Relaxed structures from a DFT study of the gas-phase reaction Si(CH3)3(NHSi(CH3)3) + cyclo[NHSiH2NHSiH2] → Si(CH3)3(cyclo[NSiH2NHSiH2]) + Si(CH3)3(NH2); second reactant: a molecular model of a silazane ring of two Si, surface modeled: silicon nitride

They can include metastable forms and fragments. Learned potentials proposed many of the starting structures.

A free molecule (3 C, 14 H, 2 N and 3 Si atoms, singlet), relaxed in ωB97X-D3(BJ):
22
pbc="F F F"
C -0.703 -2.093 0.734
H -1.692 -2.114 0.249
H -0.802 -2.551 1.731
H -0.024 -2.724 0.137
Si -0.056 -0.342 0.847
C -1.26 0.714 1.812
H -1.42 0.311 2.825
H -0.892 1.748 1.911
H -2.242 0.75 1.312
C 1.627 -0.358 1.661
H 1.581 -0.811 2.665
H 2.347 -0.944 1.066
H 2.028 0.663 1.763
N 0.098 0.345 -0.729
Si -0.931 1.356 -1.691
H -2.287 0.799 -1.955
H -1.125 2.735 -1.165
N 0.211 1.2 -2.982
H 0.271 1.578 -3.909
Si 1.241 0.193 -2.024
H 2.593 0.743 -1.733
H 1.437 -1.197 -2.524
